Relaxed structures from a DFT study of these cases:
- the reaction Hf* + Cl* + C2H6(g) → Hf(C2H5)* + HCl(g) at a top Hf atom (originally bonded to 4 O and 3 Cl) on chlorinated monoclinic HfO2(-111), with 9.2 Cl per nm²
- the reaction Hf(C2H5)* + 3 Cl* → Hf vacancy + HfCl3(C2H5)(g) at a top Hf atom (originally bonded to 4 O and 3 Cl) on chlorinated monoclinic HfO2(-111), with 9.2 Cl per nm²
- the reaction Hf* + 4 Cl* → Hf vacancy + HfCl4(g) at a top Hf atom (originally bonded to 4 O and 3 Cl) on chlorinated monoclinic HfO2(-111), with 9.2 Cl per nm²
- the reaction Hf* + 4 Cl* + C2H6(g) → Hf vacancy + HfCl3(C2H5)(g) + HCl(g) at a top Hf atom (originally bonded to 4 O and 3 Cl) on chlorinated monoclinic HfO2(-111), with 9.2 Cl per nm²
- a top Hf atom (originally bonded to 4 O and 3 Cl) carrying 1 C2H5 (the surface has 1 Cl fewer) on chlorinated monoclinic HfO2(-111), with 9.2 Cl per nm²

They can include metastable forms and reference structures, such as a clean host or a free molecule. Learned potentials proposed many of the starting structures, and made any amorphous part.

A slab (2 C, 23 Cl, 5 H, 36 Hf and 60 O atoms), relaxed in r2SCAN+rVV10 with the first 42 atoms held:
126
Lattice="11.8704 0 0 -4.9449 11.0328 0 0 0 30" pbc="T T F"
Cl 4.511 2.11 6
Cl -1.092 5.788 6.001
Cl 5.171 9.465 6
Cl -0.351 2.509 6.469
Cl 5.913 6.187 6.468
Cl 0.31 9.863 6.469
Cl 7.944 3.608 6.684
Cl 2.34 7.286 6.684
Cl -3.265 10.963 6.684
Cl 7.888 0.628 6.99
Cl 2.283 4.305 6.99
Cl -3.322 7.982 6.99
O 10.39 0.469 8.192
Hf 9.594 2.335 8.177
O 4.785 4.146 8.191
Hf 3.989 6.012 8.177
O -0.821 7.824 8.192
Hf -1.616 9.69 8.177
Hf 3.752 2.41 8.281
Hf -1.853 6.087 8.281
Hf 4.413 9.765 8.281
O 4.139 0.48 8.472
O -1.466 4.158 8.473
O 4.799 7.835 8.473
Hf 6.124 0.074 8.667
Hf 0.519 3.752 8.666
Hf 6.784 7.429 8.666
O 1.78 2.051 8.759
O 8.045 5.729 8.76
O 2.44 9.406 8.759
Hf 0.452 0.42 8.874
Hf 6.717 4.098 8.874
Hf 1.112 7.775 8.874
O 5.896 2.092 9.122
O 0.29 5.77 9.121
O 6.556 9.447 9.121
O -0.585 2.196 9.509
O 5.681 5.873 9.509
O 0.076 9.551 9.509
O 8.383 2.891 9.671
O 2.777 6.569 9.671
O -2.828 10.246 9.671
O 3.758 2.923 10.37
O -1.862 6.608 10.388
O 4.442 10.276 10.414
O 6.635 0.193 10.742
O 1.005 3.867 10.739
O 7.273 7.55 10.758
O 0.233 0.287 10.998
O 6.49 3.965 10.965
O 0.883 7.647 11.001
Hf 5.454 2.009 11.226
Hf -0.18 5.712 11.293
Hf 6.102 9.373 11.302
O 4.842 7.753 11.441
O 4.199 0.412 11.456
O -1.417 4.074 11.46
Hf 5.96 5.973 11.545
Hf -0.274 2.306 11.632
Hf 0.393 9.662 11.64
Hf 8.53 3.456 11.671
Hf -2.683 10.842 11.687
O 9.675 1.674 11.843
O 4.053 5.364 11.83
Hf 2.896 7.162 11.754
O -1.544 9.057 11.831
Hf 2.77 3.782 11.949
Hf 8.408 0.067 11.988
Hf -2.774 7.448 11.99
O 1.762 1.846 12.312
O 7.963 5.502 12.308
O 2.443 9.19 12.291
O 7.24 1.946 12.497
O 1.579 5.592 12.515
O -3.96 9.292 12.548
O 4.506 2.849 12.799
O -1.17 6.48 12.887
O 5.162 10.143 12.95
O 0.511 10.165 13.62
O -0.157 2.797 13.652
O 8.912 3.588 13.769
O 3.088 7.248 13.824
O -2.345 11.018 13.785
Cl 5.782 6.632 13.987
O 8.027 0.01 14.102
O 2.542 3.798 14.077
O -3.218 7.342 14.142
Hf 1.496 1.703 14.441
Hf 7.893 5.336 14.365
Hf 2.185 9.032 14.43
O 0.218 0.086 14.638
Hf 7.664 2.014 14.635
O 6.515 3.865 14.584
O 0.797 7.54 14.635
Hf 4.584 3.152 14.748
Hf 1.943 5.751 14.68
Hf -3.429 9.383 14.652
O -1.475 8.979 14.905
O 9.726 1.58 15.044
Hf -1.118 6.963 15.033
Hf 5.132 10.681 14.955
O 5.744 1.469 15.061
O 0.102 5.119 15.089
Hf -0.667 10.928 15.122
Hf -1.314 3.552 15.161
O 3.308 1.735 15.399
O -2.356 5.299 15.476
O 3.814 9.196 15.679
Cl 6.689 8.573 16.158
Cl 4.021 4.935 16.308
Cl 0.451 2.563 16.66
Cl 1.021 10.007 16.656
Cl 8.258 3.049 16.881
Cl -2.619 10.566 16.859
Cl 2.175 7.054 17.19
Cl -1.218 7.228 17.413
Cl 5.117 10.96 17.614
Hf 3.942 8.734 17.699
Cl 5.304 7.295 18.921
H 2.403 10.61 19.051
H 0.823 8.638 19.343
C 2.772 9.611 19.305
C 1.689 8.776 19.993
H 3.611 9.781 20.006
H 2.053 7.781 20.261
H 1.344 9.255 20.914

A molecule (2 C, 3 Cl, 5 H and 1 Hf atoms), relaxed in r2SCAN+rVV10:
11
pbc="F F F"
Hf 0.114 1.117 -1.173
Cl -2.168 1.474 -1.334
Cl 1.222 2.671 0.136
Cl 1.139 0.709 -3.206
C 0.293 -0.732 -0.081
C -0.327 -0.692 1.321
H -0.169 -1.519 -0.694
H 1.363 -0.978 -0.031
H -1.396 -0.471 1.28
H 0.142 0.07 1.946
H -0.215 -1.649 1.837
